Relaxed structures: amorphous As41Ge18Te34.4S6.6

A learned potential made each cell by melting and quenching, and set its density. DFT then relaxed only the atoms.

A cell of the glass (As32Ge14S5Te27), relaxed in r2SCAN-D3:
78
Lattice="13.3427 0 0 0 13.3427 0 0 0 13.3427" pbc="T T T"
As 4.461 2.978 0.182
As 3.766 0.584 0.439
As 4.214 6.311 0.635
Te 6.204 13.125 1.101
Te 9.168 2.199 1.152
As 2.733 4.37 1.246
As 0.461 10.598 1.206
Te 0.131 2.307 1.271
As 2.894 10.182 1.282
Te 8.362 5.751 1.4
Ge 11.29 0.621 1.58
Ge 11.141 4.076 1.637
Te 6.196 9.068 2.135
Te 9.623 10.979 2.091
As 0.617 7.331 2.84
As 4.523 7.228 2.894
As 8.267 7.681 3.12
Ge 2.6 8.736 3.265
Te 0.327 12.131 3.335
Te 3.589 1.557 3.806
Ge 11.587 10.69 3.831
As 4.386 12.399 3.819
Te 10.715 3.332 4.209
As 5.383 4.769 4.355
Ge 12.526 8.495 4.442
Ge 8.623 11.511 4.458
S 7.878 0.248 4.57
Te 1.216 5.558 4.674
S 10.917 7.065 4.979
Te 7.4 6.253 5.152
Ge 12.057 5.151 5.409
As 6.732 10.271 5.418
As 5.364 2.446 5.51
S 10.512 11.37 5.684
As 6.036 12.727 5.676
As 2.923 9.166 5.79
Te 3.053 11.758 6.023
As 4.178 5.626 6.368
Te 0.451 8.866 6.814
As 3.713 3.306 7.122
As 10.001 1.652 7.231
As 13.294 11.566 7.44
Ge 7.611 10.046 7.722
S 0.366 1.08 7.972
Te 12.507 4.714 7.971
Te 5.853 4.502 8.16
Te 9.388 8.289 8.45
Te 7.985 0.805 8.717
As 10.184 3.705 8.663
Ge 11.625 0.698 8.824
Te 5.274 10.11 8.825
Ge 8.961 11.687 8.965
As 1.834 11.418 9.095
Te 2.504 6.93 9.361
As 11.515 11.632 9.397
As 8.001 6.322 9.523
As 3.862 1.191 9.759
As 1.471 0.448 9.91
Ge 4.467 5.647 10.227
Te 12.045 6.792 10.676
Te 11.302 2.442 10.797
S 1.47 3.528 11.13
Te 0.625 10.214 11.101
Ge 3.727 3.321 11.198
As 9.666 5.572 11.217
Te 7.181 3.581 11.348
As 6.429 6.969 11.332
As 5.806 9.441 11.273
Te 8.088 10.848 11.44
As 4.075 12.857 11.534
Ge 8.756 1.498 11.732
Ge 6.599 13.221 11.812
Te 11.287 12.67 12.512
As 0.548 12.294 12.722
As 9.041 7.398 12.793
Te 2.687 8.189 12.842
As 0.775 4.413 13.063
Te 11.598 8.036 13.153

A cell of the glass (As32Ge14S5Te27), relaxed in r2SCAN-D3:
78
Lattice="13.3427 0 0 0 13.3427 0 0 0 13.3427" pbc="T T T"
Te 9.82 5.388 0.109
As 9.813 8.066 0.176
As 4.387 0.305 0.683
S 13.281 6.924 0.964
Ge 6.811 10.672 1.046
As 4.735 5.331 1.101
Te 2.789 3.569 1.206
As 1.565 10.382 1.275
Ge 10.662 0.934 1.365
As 6.667 0.879 1.498
Ge 1.921 7.945 1.461
As 12.497 10.517 1.714
Te 13.204 0.763 1.936
Te 6.769 8.266 1.988
Te 9.705 11.814 2.029
As 3.139 0.237 2.911
As 7.173 12.302 2.897
S 9.956 2.225 3.046
Ge 1.854 4.61 3.421
Te 12.621 4.716 3.429
As 10.337 7.849 3.433
Ge 2.546 11.222 3.369
Ge 12.085 2.225 3.814
Te 2.68 7.021 3.781
As 8.23 9.106 4.031
Te 9.078 5.627 4.118
Ge 12.453 10.483 4.213
As 5.075 2.817 4.476
Te 4.435 9.929 4.702
Te 4.81 0.246 4.909
S 1.024 11.358 5.017
Te 10.769 12.391 5.17
As 7.38 7.175 5.358
As 11.834 8.357 5.37
Te 2.726 3.407 5.548
As 12.307 1.022 5.951
As 8.429 1.531 5.962
Te 6.612 3.347 6.588
Te 7.255 11.3 6.644
As 10.029 9.619 6.656
Te 11.496 4.679 7.065
As 10.549 2.2 7.278
Ge 3.664 9.844 7.264
As 8.728 7.641 7.384
Te 1.108 9.183 7.717
As 7.834 0.141 8.026
Te 4.827 7.732 8.258
Ge 7.064 9.209 8.317
As 0.272 11.68 8.445
Te 2.293 5.718 8.576
Te 0.805 2.014 8.795
S 9.927 12.982 8.796
Te 4.474 11.747 8.877
Ge 10.044 5.923 8.989
Ge 10.214 10.741 9.045
Ge 13.267 4.604 9.27
As 2.142 12.845 9.555
Te 8.581 3.774 9.734
As 1.631 7.842 9.961
Te 12.392 7.293 10.325
As 8.172 10.163 10.336
As 12.356 10.853 10.404
Te 6.161 0.726 10.844
As 11.306 1.557 10.948
As 9.178 7.997 11.03
As 1.657 2.187 11.317
S 7.099 7.141 11.276
Ge 7.764 5.07 11.83
As 12.285 12.796 11.94
As 1.377 13.133 11.971
Te 12.821 3.329 12.202
Te 5.636 3.742 12.509
Ge 7.802 0.216 12.691
As 9.607 1.916 12.728
As 8.797 11.253 12.928
Te 3.733 7.312 13.028
As 12.28 8.618 13.222
Te 4.548 11.117 13.277

A cell of the glass (As32Ge14S5Te27), relaxed in r2SCAN-D3:
78
Lattice="13.3427 0 0 0 13.3427 0 0 0 13.3427" pbc="T T T"
Ge 2.074 2.744 0.016
S 0.795 4.525 0.241
As 7.854 0.047 0.29
Te 10.692 5.915 0.298
As 8.866 7.734 0.262
As 8.74 11.1 0.339
Te 2.113 12.5 0.74
As 12.39 9.381 0.865
S 11.331 2.292 1.006
Te 1.451 8.46 1.257
As 4.954 9.364 1.305
Ge 9.341 1.491 1.73
Te 7.594 3.448 1.767
As 3.451 1.92 1.894
As 7.345 9.869 1.928
Te 12.546 12.016 1.947
Ge 10.56 5.979 2.923
As 9.876 11.733 3.146
Te 3.685 4.267 3.168
Te 4.313 10.972 3.231
As 6.938 11.729 3.446
Te 1.544 1.132 3.461
As 9.94 8.361 3.502
Te 13.042 5.325 3.641
Ge 0.818 7.717 3.709
Ge 9.793 0.751 4.07
As 10.028 4.013 4.329
As 7.577 3.539 4.387
Te 7.73 7.925 4.834
As 13.211 9.728 4.845
S 7.759 1.37 4.977
As 2.186 3.223 5.019
Te 2.949 7.418 5.146
As 7.525 10.434 5.542
As 9.931 11.145 5.587
As 11.033 8.879 5.674
Ge 11.502 1.351 6.04
S 10.15 5.368 6.129
Te 13.278 12.703 6.175
Te 4.23 2.317 6.409
Ge 12.378 5.965 6.35
Ge 1.503 9.057 6.637
As 3.192 10.81 7.108
Te 13.147 3.46 7.537
As 10.138 0.49 8.05
Te 4.903 9.046 8.094
Te 6.11 12.669 8.436
Te 9.013 2.872 8.505
As 3.063 1.541 8.583
As 3.373 6.789 8.645
Ge 12.785 11.514 8.592
As 1.114 7.746 8.714
Te 9.756 10.581 8.748
Ge 11.16 4.048 9.25
Te 11.056 6.688 9.269
Te 2.25 11.756 9.335
As 5.396 1.622 9.501
Te 1.985 3.981 9.541
As 12.086 0.397 9.582
As 8.444 7.236 9.602
Ge 8.041 12.032 10.083
As 1.833 9.067 10.757
Te 7.63 5.053 10.926
Ge 5.411 8.324 10.985
As 3.26 6.962 11.128
S 11.81 3.375 11.239
As 9.361 8.802 11.333
As 8.827 0.681 11.431
Ge 0.053 5.061 11.447
As 10.899 12.692 11.53
Te 12.563 9.405 11.613
As 7.432 10.279 11.727
Te 4.871 0.913 11.971
Te 4.176 3.659 11.976
As 1.08 0.738 12.263
Te 4.346 10.548 12.337
Te 6.569 6.538 13.053
Ge 12.161 0.524 13.275

A cell of the glass (As32Ge14S5Te27), relaxed in r2SCAN-D3:
78
Lattice="13.3427 0 0 0 13.3427 0 0 0 13.3427" pbc="T T T"
Te 11.853 6.691 0.029
Te 11.419 2.837 0.114
As 1.157 6.868 0.343
Ge 8.627 8.604 0.406
Te 9.436 12.408 1.098
Te 1.447 4.4 1.292
As 10.781 8.423 1.7
S 2.818 1.264 1.829
As 8.42 5.233 1.838
Te 3.475 9.843 2.108
Ge 10.157 3.546 2.298
As 5.153 7.835 2.397
Te 7.116 9.569 2.365
Te 6.782 1.716 2.54
Te 1.14 8.424 2.527
Te 12.575 13.122 2.573
As 3.547 5.041 2.695
As 1.836 12.754 2.8
Ge 9.882 6.669 3.223
As 9.141 1.706 3.627
Te 11.803 4.981 3.767
As 7.1 5.147 3.924
As 2.402 6.421 4.385
As 1.199 2.364 4.513
Ge 5.331 1.296 4.804
As 10.141 11.503 4.77
Te 3.425 3.751 5.013
As 8.173 7.153 4.985
Te 4.662 7.58 5.026
As 11.586 0.123 5.071
As 2.243 0.142 5.157
Ge 8.264 3.349 5.201
S 0.069 10.157 5.348
Te 6.124 11.768 5.257
Ge 0.188 12.33 5.995
As 11.348 9.758 6.08
As 8.588 12.681 6.245
S 6.645 2.363 6.369
Te 0.049 3.101 6.72
Te 3.981 10.619 6.682
S 9.634 4.165 6.802
As 8.215 5.877 7.13
S 0.092 12.069 8.231
Te 2.133 2.161 8.272
As 11.693 10.631 8.405
As 6.453 9.336 8.497
Te 9.449 12.025 8.602
Te 12.064 7.393 8.788
Te 6.382 0.336 8.96
Ge 9.509 6.928 8.97
Te 4.73 5.778 9.111
As 3.628 11.688 9.063
Te 11.661 1.82 9.538
As 11.926 4.817 9.487
As 2.463 9.539 9.562
Ge 4.597 8.294 9.804
As 8.301 8.756 10.046
As 5.923 11.264 9.98
As 8.246 3.563 10.207
Ge 0.791 2.121 10.621
As 9.863 5.327 10.837
Te 0.653 4.857 11.019
Ge 6.488 5.195 10.991
As 11.212 13.066 11.028
Ge 6.095 1.14 11.452
As 4.001 2.491 11.55
As 1.743 12.834 11.524
Ge 7.391 7.386 11.862
As 2.305 10.344 11.974
Te 9.206 10.663 12.206
As 7.932 2.483 12.416
Te 5.108 8.512 12.362
Te 13.076 10.12 12.441
Ge 9.817 0.932 12.647
As 12.969 12.731 12.81
Te 5.012 4.41 12.996
Te 5.422 12.44 12.951
Ge 3.32 0.63 13.058

A cell of the glass (As32Ge14S5Te27), relaxed in r2SCAN-D3:
78
Lattice="13.3427 0 0 0 13.3427 0 0 0 13.3427" pbc="T T T"
Te 11.395 0.296 0.172
Te 4.104 7.999 0.167
As 8.205 9.413 0.331
S 4.808 2.116 0.37
Ge 5.011 13.226 0.38
Te 2.709 11.937 1.02
Te 1.713 2.373 1.292
Te 1.796 6.171 1.652
As 8.003 7.323 1.679
Te 7.149 12.674 1.701
S 7.679 3.768 1.88
Te 11.424 10.102 1.871
Ge 12.691 1.675 1.988
Ge 5.818 2.546 2.381
Te 4.775 9.507 2.375
As 0.712 8.616 2.616
Te 11.228 3.809 2.851
As 6.189 7.484 3.302
As 4.529 4.353 3.449
Ge 0.114 5.256 3.377
Ge 1.62 12.4 3.402
As 10.631 8.192 3.554
Ge 2.616 2.856 3.694
Ge 6.544 0.69 3.898
Te 12.486 13.295 3.892
As 12.847 7.41 4.417
Te 1.356 10.183 4.718
S 4.702 12.849 4.741
Ge 2.818 0.648 4.777
Te 8.319 10.884 4.862
S 1.09 3.923 4.964
As 8.96 1.766 5.168
As 8.811 5.638 5.25
Ge 6.855 8.743 5.299
As 10.704 9.943 5.298
As 11.267 2.797 5.401
As 3.657 7.051 5.376
As 5.251 3.578 5.721
As 4.489 9.336 6.002
As 7.671 3.65 6.229
Te 11.004 5.093 6.61
As 1.624 6.465 6.737
As 5.028 5.747 6.977
As 7.964 7.258 6.983
Te 1.547 0.624 7.088
Ge 8.982 0.461 7.374
Te 10.252 8.488 7.431
Te 6.973 12.171 7.748
Te 0.846 8.519 8.046
As 3.729 13.011 8.115
As 10.784 12.27 8.171
As 2.999 5.019 8.277
Te 5.138 9.187 8.561
S 4.633 1.596 8.898
Te 8.224 2.322 9.206
As 11.772 0.704 9.494
Ge 2.844 8.64 9.615
As 9.289 10.901 9.669
Ge 6.378 0.395 9.811
Te 11.423 4.109 9.947
As 7.105 5.382 9.975
As 9.407 6.092 10.519
Ge 3.064 12.564 10.473
Te 3.052 6.214 10.579
Te 11.334 9.6 10.905
As 10.02 1.558 11.02
Te 1.67 10.442 11.111
Te 1.567 1.242 11.179
Te 7.49 8.102 11.263
As 12.915 12.879 11.409
As 5.28 12.208 11.48
Te 8.814 12.522 11.662
As 6.152 4.506 11.983
Te 12.039 4.576 12.646
As 9.604 5.509 12.928
As 8.136 3.455 13.018
Ge 6.413 6.69 13.195
As 10.487 8.641 13.181
